Relaxed structures from a DFT study of Cl on O's site in amorphous In-Ga-Zn oxide (In:Ga:Zn = 2:1:2)

They can include metastable forms and reference structures, such as a clean host or a free molecule. Learned potentials proposed many of the starting structures, and made any amorphous part.

A periodic cell (ClGa14In28O90Zn28, charge +1), relaxed in r2SCAN:
161
Lattice="12.712 0 0 0 12.712 0 0 0 12.712" pbc="T T T"
In 6.503 3.547 0.077
Ga 1.75 4.251 0.126
Zn 12.097 2.519 0.329
O 7.94 7.755 0.316
In 0.48 11.856 0.291
In 8.823 5.915 0.38
O 8 2.175 0.577
O 0.658 5.843 0.559
O 10.104 0.332 0.731
Zn 3.698 6.327 0.743
In 1.25 8.756 0.931
O 7.293 11.817 0.996
O 5.258 2.097 1.113
Cl 10.46 3.877 1.132
O 9.815 9.964 1.134
Zn 6.127 8.36 1.205
O 5.457 6.535 1.391
O 12.666 0.825 1.488
Zn 3.708 11.164 1.469
O 2.89 4.786 1.644
Ga 10.733 8.5 1.623
O 10.314 6.719 1.675
Zn 6.303 0.541 1.841
O 0.533 3.44 1.793
O 7.39 4.634 1.789
O 1.769 10.836 1.759
Zn 3.797 3.121 2.039
O 4.513 9.48 2.044
Zn 8.267 10.549 2.159
In 8.561 2.985 2.523
In 10.949 0.13 2.608
Ga 1.072 1.931 2.633
O 1.806 7.451 2.554
O 12.274 9.114 2.552
In 1.067 5.354 2.665
O 2.814 1.623 2.761
O 6.985 9.293 2.84
O 4.892 12.088 2.783
Ga 6.058 5.635 2.857
O 9.448 11.588 3.316
O 7.158 1.619 3.372
O 5.096 4.026 3.413
In 3.497 8.344 3.459
Ga 5.678 10.518 3.52
Zn 10.423 6.307 3.623
Zn 1.319 10.77 3.634
O 9.886 1.585 3.73
O 9.857 8.458 3.718
O 9.593 4.4 3.81
Ga 0.311 8.006 3.839
O 12.366 6.301 3.891
Zn 3.648 0.363 3.979
O 4.605 6.701 4.048
O 12.18 11.69 4.032
Zn 8.001 8.247 4.145
O 7.225 6.361 4.18
O 0.118 1.807 4.271
Ga 5.871 2.598 4.341
O 2.018 4.483 4.343
In 10.659 10.204 4.529
In 8.342 0.182 4.621
Zn 3.764 5.027 4.647
O 1.725 9.053 4.561
O 4.563 9.663 4.733
O 6.855 11.411 4.722
In 10.911 3.058 4.783
O 2.129 12.156 4.754
Ga 0.518 0.183 5.127
O 4.776 1.402 5.132
In 8.306 4.996 5.462
O 6.817 3.504 5.602
O 12.039 8.71 5.573
Zn 1.377 3.413 5.65
O 10.091 6.2 5.793
In 5.786 7.101 5.799
O 9.556 11.347 5.94
O 7.323 8.636 6.015
O 12.205 3.643 6.26
O 9.498 3.432 6.4
O 4.504 5.347 6.423
Zn 1.147 8.693 6.434
Zn 5.733 0.593 6.605
O 7.708 0.646 6.6
Ga 10.956 7.613 6.592
In 7.484 10.711 6.612
In 4.034 10.076 6.651
O 12.559 0.057 6.815
O 1.747 2.218 7.047
O 7.282 5.909 7.125
Zn 10.56 12.402 7.129
O 4.653 8.146 7.202
O 2.095 10.131 7.318
O 5.478 11.428 7.317
In 5.808 3.991 7.363
O 9.748 8.689 7.429
In 10.708 4.744 7.501
Zn 8.622 2.108 7.554
O 1.671 7.293 7.609
Zn 8.057 7.676 7.62
O 4.931 2.051 7.843
In 12.475 2.142 7.848
O 10.429 1.393 8.147
Ga 3.132 1.642 8.089
In 3.681 6.505 8.074
O 11.533 6.643 8.081
In 0.972 11.686 8.364
O 2.908 12.559 8.361
O 8.185 10.58 8.572
O 7.354 3.106 8.694
O 10.985 11.391 8.737
O 2.534 4.891 8.803
In 0.671 5.809 8.776
Ga 9.924 9.903 8.809
O 12.189 3.975 8.947
Zn 2.157 8.978 9.062
Zn 4.571 11.762 9.116
O 5.396 5.143 9.162
O 9.619 4.966 9.267
O 0.512 9.938 9.44
O 0.22 0.814 9.484
Zn 6.131 1.868 9.554
In 7.552 5.133 9.588
O 8.082 7.297 9.584
Zn 10.231 6.922 9.811
O 3.321 7.611 9.847
O 3.05 2.223 9.852
Zn 7.594 11.866 9.868
In 10.922 0.358 10.041
O 3.657 10.267 9.955
O 5.923 0.047 10.077
In 3.89 4.121 10.244
O 10.53 8.907 10.266
Zn 11.001 4.066 10.587
O 0.347 6.811 10.588
O 8.972 0.256 10.889
In 1.331 1.91 10.92
Ga 12.188 9.651 10.99
O 5.361 2.784 11.161
Zn 2.155 6.815 11.189
In 7.608 8.502 11.178
Zn 4.143 8.742 11.184
O 7.908 10.528 11.299
Zn 2.719 11.188 11.271
O 10.784 2.199 11.354
O 10.53 5.856 11.561
O 11.525 11.413 11.608
O 0.33 3.57 11.665
O 7.614 4.89 11.667
O 1.863 0.097 11.79
O 3.071 5.205 11.777
O 5.763 9.116 12.04
O 1.138 10.098 11.994
In 4.148 1.265 12.173
Ga 12.099 6.555 12.188
Ga 9.306 1.521 12.263
Zn 6.152 11.049 12.341
In 9.482 11.323 12.378
O 4.352 11.905 12.465
O 2.604 2.56 12.609
O 2.923 7.939 12.631
O 11.981 8.378 12.659

A periodic cell (ClGa14In28O90Zn28, charge +1), relaxed in HSE06:
161
Lattice="12.712 0 0 0 12.712 0 0 0 12.712" pbc="T T T"
In 6.541 3.515 0.089
Ga 1.764 4.22 0.129
O 12.073 8.297 0.119
Zn 12.095 2.548 0.32
O 7.856 7.698 0.283
In 0.475 11.852 0.271
In 8.822 5.922 0.395
O 0.688 5.79 0.537
O 8.047 2.171 0.595
O 10.111 0.269 0.727
Zn 3.72 6.286 0.722
In 1.352 8.744 0.824
O 7.257 11.829 0.999
O 9.76 9.884 1.077
O 5.278 2.118 1.15
Cl 10.469 3.913 1.168
Zn 6.091 8.354 1.203
O 12.661 0.802 1.487
O 5.432 6.537 1.452
Ga 10.798 8.483 1.524
Zn 3.7 11.146 1.466
O 2.886 4.779 1.652
O 1.715 10.777 1.704
O 0.548 3.431 1.769
O 7.367 4.61 1.802
O 10.175 6.788 1.758
Zn 6.297 0.538 1.889
O 4.459 9.453 2.033
Zn 3.807 3.139 2.099
Zn 8.25 10.548 2.115
In 8.561 2.989 2.535
O 1.72 7.524 2.505
In 10.939 0.122 2.606
Ga 1.067 1.92 2.606
In 1.053 5.37 2.641
O 2.808 1.622 2.744
O 12.006 9.21 2.786
O 6.961 9.303 2.83
O 4.872 12.072 2.784
Ga 6.049 5.607 2.878
O 9.452 11.552 3.286
O 7.177 1.621 3.397
O 5.088 4.022 3.463
In 3.453 8.34 3.462
Ga 5.669 10.519 3.521
Zn 1.268 10.765 3.604
O 9.898 1.57 3.734
Zn 10.373 6.376 3.687
O 9.553 4.39 3.832
O 12.34 6.315 3.837
Ga 0.254 8.027 3.844
Zn 3.638 0.37 3.979
O 12.158 11.734 4.022
O 4.533 6.716 4.098
O 9.757 8.325 4.148
O 7.163 6.336 4.222
Zn 7.888 8.271 4.205
O 0.147 1.845 4.266
O 1.984 4.52 4.333
Ga 5.89 2.593 4.371
O 1.692 9.052 4.532
In 10.673 10.145 4.457
In 8.37 0.143 4.613
Zn 3.731 5.027 4.684
O 4.529 9.679 4.7
O 6.87 11.396 4.715
O 2.097 12.164 4.691
In 10.853 3.064 4.808
Ga 0.503 0.2 5.086
O 4.789 1.385 5.127
In 8.294 4.995 5.487
Zn 1.304 3.367 5.561
O 6.815 3.503 5.631
O 12.06 8.687 5.634
In 5.754 7.05 5.821
O 10.102 6.112 5.875
O 9.586 11.325 5.907
O 7.217 8.646 6.085
O 12.17 3.618 6.253
O 9.481 3.432 6.426
Zn 1.157 8.722 6.434
O 4.487 5.311 6.466
Zn 5.76 0.585 6.596
O 7.734 0.629 6.579
Ga 10.899 7.615 6.569
In 4.12 10.042 6.635
In 7.521 10.707 6.6
O 12.588 0.063 6.79
O 1.754 2.251 7.026
O 7.259 5.902 7.135
Zn 10.6 12.361 7.119
O 4.63 8.111 7.196
O 2.184 10.155 7.257
O 5.514 11.416 7.304
In 5.84 4 7.395
In 10.698 4.746 7.521
O 9.709 8.642 7.484
Zn 8.628 2.091 7.558
O 1.671 7.312 7.615
Zn 7.996 7.681 7.658
O 4.962 2.065 7.836
In 12.49 2.166 7.838
Ga 3.156 1.7 8.049
O 10.459 1.384 8.124
In 3.648 6.499 8.065
O 11.516 6.659 8.095
In 1.09 11.759 8.246
O 2.977 12.616 8.324
O 8.171 10.559 8.566
O 7.374 3.093 8.723
In 0.647 5.846 8.766
Ga 9.903 9.893 8.812
O 10.931 11.393 8.768
O 12.193 3.996 8.932
O 2.517 4.954 8.885
Zn 2.219 9.02 9.003
Zn 4.617 11.78 9.087
O 5.43 5.115 9.199
O 9.626 4.955 9.294
O 0.589 10.058 9.313
O 0.239 0.835 9.447
Zn 6.127 1.865 9.574
In 7.575 5.11 9.631
O 8.095 7.292 9.627
O 3.05 2.268 9.807
Zn 10.257 6.932 9.807
O 3.359 7.644 9.813
O 3.673 10.306 9.941
Zn 7.64 11.861 9.868
In 10.94 0.395 10.007
O 5.966 0.03 10.08
In 3.915 4.114 10.249
O 10.634 8.947 10.264
Zn 11.007 4.069 10.59
O 0.397 6.844 10.589
Ga 12.246 9.815 10.801
O 9.015 0.242 10.889
In 1.359 1.911 10.885
Zn 2.232 6.763 11.118
Zn 4.165 8.77 11.148
O 5.365 2.761 11.196
In 7.575 8.506 11.188
Zn 2.712 11.239 11.223
O 7.953 10.512 11.293
O 10.786 2.197 11.373
O 0.353 3.545 11.644
O 10.565 5.89 11.579
O 11.556 11.457 11.578
O 7.648 4.855 11.696
O 1.812 0.096 11.766
O 3.11 5.171 11.791
O 1.105 10.085 11.91
O 5.761 9.168 12.032
In 4.17 1.285 12.246
Ga 12.164 6.545 12.168
Ga 9.328 1.479 12.278
Zn 6.153 11.093 12.317
In 9.541 11.28 12.341
O 4.322 11.936 12.47
O 2.606 2.534 12.584
O 2.979 7.906 12.575

A periodic cell (ClGa14In28O90Zn28, charge -1), relaxed in r2SCAN:
161
Lattice="12.712 0 0 0 12.712 0 0 0 12.712" pbc="T T T"
In 6.528 3.527 0.068
Ga 1.747 4.269 0.118
Zn 12.081 2.519 0.318
O 7.913 7.747 0.268
In 0.432 11.867 0.33
In 8.824 5.932 0.352
O 8.049 2.172 0.472
O 0.652 5.863 0.532
O 10.125 0.244 0.646
Zn 3.719 6.346 0.723
In 1.202 8.748 0.898
Cl 10.517 4.034 1.01
O 7.231 11.848 1.032
O 5.293 2.094 1.145
O 9.749 9.911 1.123
Zn 6.157 8.364 1.203
O 5.484 6.523 1.383
O 12.631 0.855 1.471
Zn 3.691 11.145 1.482
O 2.916 4.804 1.631
O 0.578 3.447 1.756
O 7.426 4.569 1.785
O 10.179 6.734 1.8
O 1.763 10.817 1.768
Zn 6.288 0.538 1.927
Ga 10.555 8.516 1.903
Zn 3.806 3.133 2.041
O 4.529 9.462 2.033
Zn 8.277 10.658 2.171
In 8.699 2.892 2.408
O 1.808 7.446 2.527
O 12.272 9.047 2.475
Ga 1.089 1.908 2.581
In 10.716 0.556 2.676
O 2.841 1.579 2.667
In 1.098 5.352 2.654
Ga 6.093 5.59 2.828
O 7.017 9.32 2.829
O 4.868 12.065 2.806
O 9.429 11.719 3.32
O 7.267 1.588 3.424
O 5.12 4.001 3.41
In 3.497 8.316 3.427
Ga 5.685 10.503 3.52
Zn 10.481 6.05 3.614
Zn 1.316 10.764 3.639
O 9.843 8.648 3.725
O 9.59 4.242 3.836
Ga 0.301 8.012 3.818
O 12.391 6.291 3.871
Zn 3.625 0.371 3.98
O 4.599 6.669 4.031
O 12.228 11.681 3.993
O 7.237 6.353 4.146
Zn 8.017 8.251 4.142
O 0.296 1.827 4.287
Ga 5.926 2.572 4.322
O 2.033 4.47 4.328
O 1.736 9.029 4.548
In 10.658 10.371 4.543
Zn 3.773 4.994 4.657
O 4.588 9.595 4.719
In 8.33 0.132 4.798
O 6.799 11.404 4.772
O 2.158 12.126 4.778
In 10.774 2.815 4.868
Ga 0.51 0.155 5.099
O 4.802 1.389 5.105
O 10.262 0.884 5.24
In 8.285 4.979 5.445
Zn 1.27 3.312 5.518
O 12.044 8.71 5.532
O 6.802 3.486 5.615
O 10.059 6.215 5.654
In 5.771 7.087 5.77
O 7.311 8.585 5.999
O 9.451 11.118 6.063
O 12.138 3.587 6.229
O 4.512 5.336 6.423
Zn 1.128 8.658 6.419
O 9.409 3.491 6.481
Ga 10.939 7.589 6.492
Zn 5.686 0.566 6.624
In 3.998 10.049 6.608
In 7.417 10.635 6.654
O 12.632 0.059 6.819
O 7.629 0.577 6.784
Zn 10.544 12.53 6.952
O 1.756 2.295 7.056
O 7.258 5.891 7.112
O 4.668 8.14 7.198
O 2.079 10.102 7.303
O 5.423 11.381 7.319
In 5.809 3.975 7.373
In 10.722 4.719 7.485
O 9.749 8.559 7.467
Zn 8.628 2.077 7.592
O 1.715 7.276 7.583
Zn 8.026 7.645 7.626
O 4.914 2.048 7.846
In 12.492 2.131 7.835
O 11.585 6.596 7.943
Ga 3.109 1.653 8.08
In 3.719 6.495 8.088
O 10.451 1.463 8.207
In 0.968 11.673 8.334
O 2.904 12.561 8.33
O 8.114 10.428 8.623
O 10.949 11.421 8.587
O 7.342 3.099 8.729
In 0.696 5.768 8.697
Ga 9.928 9.916 8.704
O 2.57 4.893 8.821
O 12.203 3.971 8.938
Zn 2.162 8.973 9.049
Zn 4.546 11.758 9.11
O 5.393 5.13 9.173
O 9.636 5.019 9.254
O 0.507 9.919 9.414
O 0.249 0.792 9.482
Zn 6.125 1.835 9.555
In 7.559 5.121 9.585
O 8.025 7.28 9.583
O 3.042 2.21 9.848
Zn 10.213 6.966 9.763
O 3.352 7.634 9.836
Zn 7.598 11.824 9.845
In 10.938 0.327 9.968
O 3.612 10.292 9.97
O 5.926 0.01 10.058
O 10.516 8.935 10.196
In 3.896 4.09 10.265
O 0.386 6.753 10.507
Zn 11.011 4.075 10.575
O 8.992 0.208 10.8
In 1.328 1.905 10.925
Ga 12.206 9.624 10.966
Zn 2.176 6.808 11.146
In 7.58 8.527 11.139
O 5.362 2.748 11.176
Zn 4.112 8.784 11.202
O 10.803 2.189 11.335
O 7.89 10.541 11.344
Zn 2.698 11.231 11.296
O 10.53 5.921 11.524
O 11.551 11.392 11.533
O 0.34 3.575 11.655
O 7.602 4.898 11.659
O 3.092 5.222 11.774
O 1.86 0.136 11.866
O 5.748 9.13 12.036
O 1.159 10.159 11.998
Ga 12.133 6.58 12.105
In 4.143 1.255 12.232
Ga 9.33 1.436 12.188
In 9.564 11.233 12.319
Zn 6.152 11.06 12.366
O 12.052 8.394 12.506
O 4.343 11.901 12.482
O 2.648 2.612 12.574
O 2.906 7.941 12.614

A periodic cell (ClGa14In28O90Zn28, charge -1), relaxed in HSE06:
161
Lattice="12.712 0 0 0 12.712 0 0 0 12.712" pbc="T T T"
In 6.545 3.495 0.058
Ga 1.732 4.27 0.121
O 7.836 7.695 0.248
Zn 12.061 2.52 0.338
In 0.461 11.882 0.329
In 8.803 5.926 0.354
O 8.068 2.161 0.459
O 0.645 5.848 0.515
O 10.09 0.16 0.615
Zn 3.687 6.347 0.723
In 1.212 8.765 0.89
Cl 10.504 4.053 1.034
O 9.702 9.868 1.057
O 7.176 11.849 1.092
O 5.287 2.123 1.176
Zn 6.129 8.362 1.245
O 5.434 6.527 1.432
O 12.609 0.845 1.463
Zn 3.692 11.147 1.503
O 2.898 4.796 1.629
O 0.564 3.449 1.765
O 7.401 4.549 1.779
O 10.119 6.759 1.792
O 1.754 10.827 1.77
Ga 10.524 8.532 1.919
Zn 6.253 0.54 1.981
Zn 3.799 3.156 2.108
O 4.504 9.46 2.062
Zn 8.284 10.653 2.158
In 8.685 2.885 2.4
O 12.268 9.022 2.415
O 1.812 7.45 2.512
In 10.642 0.584 2.603
Ga 1.062 1.901 2.574
O 2.817 1.588 2.664
In 1.101 5.355 2.652
Ga 6.074 5.573 2.836
O 7.013 9.315 2.85
O 4.846 12.058 2.847
O 9.423 11.74 3.324
O 7.261 1.607 3.446
In 3.483 8.314 3.449
O 5.107 4.009 3.457
Ga 5.685 10.493 3.533
Zn 10.464 6.003 3.552
Zn 1.318 10.77 3.647
O 9.814 8.765 3.673
O 12.373 6.295 3.821
Ga 0.282 8.017 3.785
O 9.58 4.185 3.852
Zn 3.61 0.395 3.998
O 12.232 11.661 4.008
O 7.193 6.334 4.15
O 4.562 6.691 4.09
Zn 8.047 8.214 4.156
O 0.271 1.814 4.272
O 2.02 4.483 4.34
Ga 5.934 2.589 4.359
O 1.718 9.018 4.527
In 10.658 10.41 4.544
Zn 3.749 5.022 4.714
O 4.581 9.598 4.732
In 8.318 0.134 4.793
O 6.813 11.399 4.78
O 2.138 12.15 4.77
In 10.741 2.777 4.892
Ga 0.487 0.152 5.093
O 4.812 1.396 5.118
O 10.217 0.875 5.294
O 9.848 6.426 5.416
Zn 1.234 3.294 5.492
In 8.288 4.999 5.453
O 12.03 8.722 5.488
O 6.819 3.498 5.641
In 5.792 7.083 5.78
O 7.351 8.57 6.022
O 9.474 11.052 6.103
O 12.118 3.491 6.239
Ga 10.934 7.527 6.369
Zn 1.115 8.677 6.405
O 9.411 3.538 6.507
O 4.536 5.346 6.461
Zn 5.696 0.565 6.636
In 4.029 10.025 6.622
In 7.423 10.616 6.641
O 12.642 0.047 6.826
O 7.64 0.58 6.775
O 1.769 2.296 7.042
Zn 10.536 12.514 6.973
O 7.263 5.889 7.132
O 4.729 8.146 7.22
O 2.105 10.131 7.267
O 5.44 11.367 7.311
In 5.835 3.992 7.396
O 11.843 6.346 7.435
Zn 8.632 2.078 7.589
In 10.755 4.623 7.571
O 1.784 7.367 7.623
Zn 8.055 7.633 7.649
O 9.886 8.351 7.639
In 12.521 2.096 7.835
O 4.933 2.069 7.857
Ga 3.125 1.683 8.071
In 3.768 6.526 8.112
O 10.467 1.474 8.219
In 1.026 11.687 8.312
O 2.931 12.596 8.347
In 0.741 5.773 8.61
O 8.137 10.363 8.591
O 10.926 11.414 8.601
Ga 9.954 9.881 8.687
O 7.369 3.111 8.756
O 2.605 4.935 8.804
O 12.236 3.942 8.964
Zn 2.189 8.975 9.019
Zn 4.572 11.762 9.104
O 5.417 5.117 9.203
O 9.668 5.181 9.24
O 0.542 9.954 9.399
O 0.264 0.784 9.48
Zn 6.12 1.844 9.576
In 7.58 5.124 9.597
O 7.954 7.303 9.641
O 3.007 2.274 9.816
Zn 7.636 11.785 9.809
Zn 10.057 7.055 9.918
O 3.389 7.642 9.853
In 10.96 0.329 9.96
O 3.616 10.313 9.97
O 5.982 12.709 10.014
O 10.525 8.987 10.244
In 3.899 4.103 10.265
O 0.382 6.683 10.441
Zn 11.138 4.088 10.65
O 9.026 0.17 10.776
In 1.33 1.92 10.908
Ga 12.26 9.658 10.95
Zn 2.176 6.789 11.103
O 5.333 2.728 11.202
In 7.472 8.545 11.174
Zn 4.078 8.811 11.229
O 7.874 10.538 11.345
Zn 2.712 11.274 11.29
O 10.8 2.167 11.361
O 11.597 11.406 11.528
O 10.538 5.924 11.565
O 0.316 3.558 11.661
O 7.623 4.861 11.659
O 3.079 5.209 11.768
O 1.855 0.169 11.862
O 1.196 10.192 12.002
Ga 12.166 6.588 12.067
O 5.701 9.18 12.085
Ga 9.327 1.381 12.181
In 9.619 11.158 12.238
In 4.112 1.287 12.315
O 12.133 8.395 12.431
Zn 6.151 11.108 12.379
O 4.33 11.948 12.503
O 2.609 2.619 12.558
O 2.871 7.927 12.594
